Relaxed structures: Fm-3m TiN(100) on F-43m ScPdSb(100)

9 cells of TiN(100) on 4 of ScPdSb(100), with [01-1] along [01-1]; the film is strained by −0.3% and −0.3% in the plane and +0.3% along its normal. The learned potential PET-MAD placed the film on the substrate, for up to three pairs of terminations. DFT then relaxed up to 6 Å on each side of the interface, with the rest of the substrate held and the rest of the film rigid, and the same atoms of each slab alone.

The interface (54 N, 28 Pd, 28 Sb, 28 Sc and 54 Ti atoms), relaxed in r2SCAN+rVV10:
192
Lattice="0 8.949 0 -8.949 0 0 0 0 48" pbc="T T F"
Pd -2.234 4.467 7.053
Pd -6.708 8.941 7.053
Sb -2.237 2.095 8.168
Sb -6.71 2.369 8.164
Sb -6.711 6.57 8.168
Sb -2.235 6.844 8.164
Sc -4.403 0 8.324
Sc -0.071 0.001 8.322
Sc -8.877 4.475 8.324
Sc -4.545 4.475 8.322
Pd -8.948 2.236 9.851
Pd -4.475 2.236 9.851
Pd -4.473 6.71 9.851
Pd 0 6.711 9.851
Sc -6.711 2.242 11.387
Sc -2.236 2.235 11.387
Sb -4.474 4.473 11.418
Sb -0.002 4.473 11.419
Sc -6.711 6.709 11.387
Sc -2.237 6.716 11.387
Sb -8.948 8.948 11.418
Sb -4.476 8.948 11.419
Pd -6.712 0 12.974
Pd -2.237 0 12.974
Pd -6.712 4.475 12.974
Pd -2.237 4.475 12.974
Sc -4.475 0 14.556
Sc 0 0 14.556
Sb -6.712 2.237 14.556
Sb -2.237 2.237 14.556
Sc -4.475 4.475 14.556
Sc 0 4.475 14.556
Sb -6.712 6.712 14.556
Sb -2.237 6.712 14.556
Pd -4.475 2.237 16.138
Pd 0 2.237 16.138
Pd -4.475 6.712 16.138
Pd 0 6.712 16.138
Sb -4.475 0 17.72
Sb 0 0 17.72
Sc -6.712 2.237 17.72
Sc -2.237 2.237 17.72
Sb -4.475 4.475 17.72
Sb 0 4.475 17.72
Sc -6.712 6.712 17.72
Sc -2.237 6.712 17.72
Pd -6.712 0 19.302
Pd -2.237 0 19.302
Pd -6.712 4.475 19.302
Pd -2.237 4.475 19.302
Sc -4.475 0 20.884
Sc 0 0 20.884
Sb -6.712 2.237 20.884
Sb -2.237 2.237 20.884
Sc -4.475 4.475 20.884
Sc 0 4.475 20.884
Sb -6.712 6.712 20.884
Sb -2.237 6.712 20.884
Pd -4.475 2.237 22.466
Pd 0 2.237 22.466
Pd -4.475 6.712 22.466
Pd 0 6.712 22.466
Sb -4.481 0.003 24.005
Sc -2.238 2.257 24.007
Sc -2.237 6.695 24.006
Sb -8.944 8.948 24.005
Sc -6.712 2.274 24.067
Sb -8.921 4.471 24.093
Sb -4.502 4.479 24.093
Sc -6.712 6.678 24.066
Pd -2.238 0.002 25.525
Pd -6.713 0.002 25.553
Pd -2.237 4.477 25.567
Pd -6.712 4.478 25.738
Sc -4.534 0.382 27.044
Sc -8.892 8.577 27.047
Sb -2.4 2.307 27.096
Sb -2.075 6.648 27.096
Sb -6.783 2.274 27.283
Sb -6.641 6.682 27.283
Sc -4.351 4.498 27.514
Sc -0.121 4.461 27.512
Pd -0.221 1.762 28.387
Pd -4.253 7.202 28.385
N -3.776 4.462 30.09
N -0.699 4.509 30.092
N -3.737 1.478 30.295
Ti -2.256 2.981 30.275
N -6.712 4.486 30.327
Ti -2.218 5.99 30.274
N -0.738 7.493 30.294
Ti -2.237 0.011 30.386
N -6.697 1.485 30.418
N -0.755 1.502 30.41
Ti -5.232 2.931 30.404
Ti -8.11 3.027 30.445
Ti -5.314 5.945 30.444
Ti -8.192 6.04 30.403
N -6.726 7.487 30.417
N -3.719 7.47 30.408
Ti -8.168 0.006 30.454
Ti -5.255 0.017 30.454
N -8.21 0.014 32.435
N -5.213 0.009 32.435
N -2.237 0.011 32.388
N -8.208 3.006 32.426
N -5.21 2.998 32.411
N -2.239 3.009 32.363
Ti -3.709 4.483 32.395
Ti -0.766 4.489 32.395
N -8.214 5.974 32.411
N -5.215 5.966 32.426
N -2.236 5.963 32.363
Ti -6.709 1.51 32.515
Ti -3.703 1.514 32.457
Ti -0.767 1.526 32.464
Ti -6.712 4.487 32.484
Ti -3.708 7.446 32.463
Ti -6.715 7.462 32.515
Ti -0.771 7.458 32.457
Ti -2.237 0.011 34.539
Ti -8.197 2.997 34.527
Ti -5.211 2.987 34.529
Ti -2.243 2.996 34.523
N -3.723 4.487 34.535
N -0.751 4.486 34.535
Ti -8.211 5.985 34.529
Ti -5.225 5.975 34.527
Ti -2.231 5.976 34.523
Ti -8.203 0.01 34.55
Ti -5.22 0.014 34.55
N -6.71 1.503 34.59
N -3.724 1.502 34.562
N -0.747 1.508 34.555
N -6.712 4.486 34.571
N -6.713 7.469 34.59
N -3.727 7.465 34.555
N -0.749 7.47 34.562
N -8.201 0.011 36.633
N -5.218 0.011 36.633
N -2.235 0.011 36.633
N -8.201 2.994 36.633
N -5.218 2.994 36.633
N -2.235 2.994 36.633
N -8.201 5.977 36.633
N -5.218 5.977 36.633
N -2.235 5.977 36.633
Ti -6.712 1.504 36.663
Ti -3.729 1.504 36.663
Ti -0.746 1.504 36.663
Ti -6.712 4.487 36.663
Ti -3.729 4.487 36.663
Ti -0.746 4.487 36.663
Ti -6.712 7.47 36.663
Ti -3.729 7.47 36.663
Ti -0.746 7.47 36.663
Ti -8.203 0.011 38.745
Ti -5.22 0.011 38.745
Ti -2.237 0.011 38.745
Ti -8.203 2.994 38.745
Ti -5.22 2.994 38.745
Ti -2.237 2.994 38.745
Ti -8.203 5.977 38.745
Ti -5.22 5.977 38.745
Ti -2.237 5.977 38.745
N -6.71 1.502 38.765
N -3.727 1.502 38.765
N -0.744 1.502 38.765
N -6.71 4.485 38.765
N -3.727 4.485 38.765
N -0.744 4.485 38.765
N -6.71 7.468 38.765
N -3.727 7.468 38.765
N -0.744 7.468 38.765
Ti -6.709 1.502 40.75
Ti -3.726 1.502 40.75
Ti -0.743 1.502 40.75
Ti -6.709 4.485 40.75
Ti -3.726 4.485 40.75
Ti -0.743 4.485 40.75
Ti -6.709 7.468 40.75
Ti -3.726 7.468 40.75
Ti -0.743 7.468 40.75
N -8.2 0.012 40.935
N -5.217 0.012 40.935
N -2.234 0.012 40.935
N -8.2 2.995 40.935
N -5.217 2.995 40.935
N -2.234 2.995 40.935
N -8.2 5.978 40.935
N -5.217 5.978 40.935
N -2.234 5.978 40.935

The strained slab of Fm-3m TiN(100) alone (54 N and 54 Ti atoms), relaxed in r2SCAN+rVV10:
108
Lattice="0 8.949 0 -8.949 0 0 0 0 24" pbc="T T F"
N -6.709 1.504 6.687
N -3.727 1.504 6.687
N -0.743 1.504 6.687
N -6.71 4.487 6.687
N -3.727 4.487 6.687
N -0.743 4.487 6.687
N -6.71 7.47 6.687
N -3.727 7.47 6.687
N -0.743 7.47 6.687
Ti -8.201 0.013 6.859
Ti -5.218 0.013 6.859
Ti -2.235 0.013 6.859
Ti -8.201 2.996 6.859
Ti -5.218 2.996 6.859
Ti -2.235 2.996 6.859
Ti -8.201 5.979 6.859
Ti -5.218 5.979 6.859
Ti -2.235 5.979 6.859
N -8.201 0.013 8.828
N -5.218 0.013 8.828
N -2.235 0.013 8.828
N -8.201 2.996 8.828
N -5.218 2.996 8.828
N -2.235 2.996 8.828
N -8.201 5.979 8.828
N -5.218 5.979 8.828
N -2.235 5.979 8.828
Ti -6.71 1.504 8.891
Ti -3.726 1.504 8.891
Ti -0.743 1.504 8.891
Ti -6.709 4.487 8.891
Ti -3.726 4.488 8.891
Ti -0.744 4.487 8.891
Ti -6.709 7.47 8.891
Ti -3.726 7.47 8.891
Ti -0.743 7.47 8.891
Ti -8.201 0.013 10.934
Ti -5.218 0.013 10.934
Ti -2.235 0.013 10.934
Ti -8.201 2.996 10.934
Ti -5.218 2.996 10.934
Ti -2.235 2.996 10.934
Ti -8.201 5.979 10.934
Ti -5.218 5.979 10.934
Ti -2.235 5.979 10.934
N -6.709 1.504 10.982
N -3.726 1.504 10.982
N -0.743 1.504 10.982
N -6.709 4.487 10.982
N -3.726 4.487 10.982
N -0.743 4.487 10.982
N -6.709 7.47 10.982
N -3.726 7.471 10.982
N -0.743 7.47 10.982
N -8.2 0.012 13.046
N -5.216 0.012 13.046
N -2.233 0.012 13.046
N -8.2 2.995 13.046
N -5.216 2.995 13.046
N -2.233 2.995 13.046
N -8.2 5.978 13.046
N -5.216 5.978 13.046
N -2.233 5.978 13.046
Ti -6.71 1.505 13.076
Ti -3.727 1.505 13.076
Ti -0.744 1.505 13.076
Ti -6.71 4.488 13.076
Ti -3.727 4.488 13.076
Ti -0.744 4.488 13.076
Ti -6.71 7.471 13.076
Ti -3.727 7.471 13.076
Ti -0.744 7.471 13.076
Ti -8.201 0.012 15.158
Ti -5.218 0.012 15.158
Ti -2.235 0.012 15.158
N -6.708 1.503 15.178
N -3.725 1.503 15.178
N -0.742 1.503 15.178
Ti -8.201 2.995 15.158
Ti -5.218 2.995 15.158
Ti -2.235 2.995 15.158
N -6.708 4.486 15.178
N -3.725 4.486 15.178
N -0.742 4.486 15.178
Ti -8.201 5.978 15.158
Ti -5.218 5.978 15.158
Ti -2.235 5.978 15.158
N -6.708 7.469 15.178
N -3.725 7.469 15.178
N -0.742 7.469 15.178
Ti -6.707 1.503 17.163
Ti -3.724 1.503 17.163
Ti -0.742 1.503 17.163
Ti -6.707 4.486 17.163
Ti -3.724 4.486 17.163
Ti -0.742 4.486 17.163
Ti -6.707 7.469 17.163
Ti -3.724 7.469 17.163
Ti -0.742 7.469 17.163
N -8.198 0.013 17.348
N -5.215 0.013 17.348
N -2.232 0.013 17.348
N -8.198 2.996 17.348
N -5.215 2.996 17.348
N -2.232 2.996 17.348
N -8.198 5.979 17.348
N -5.215 5.979 17.348
N -2.232 5.979 17.348
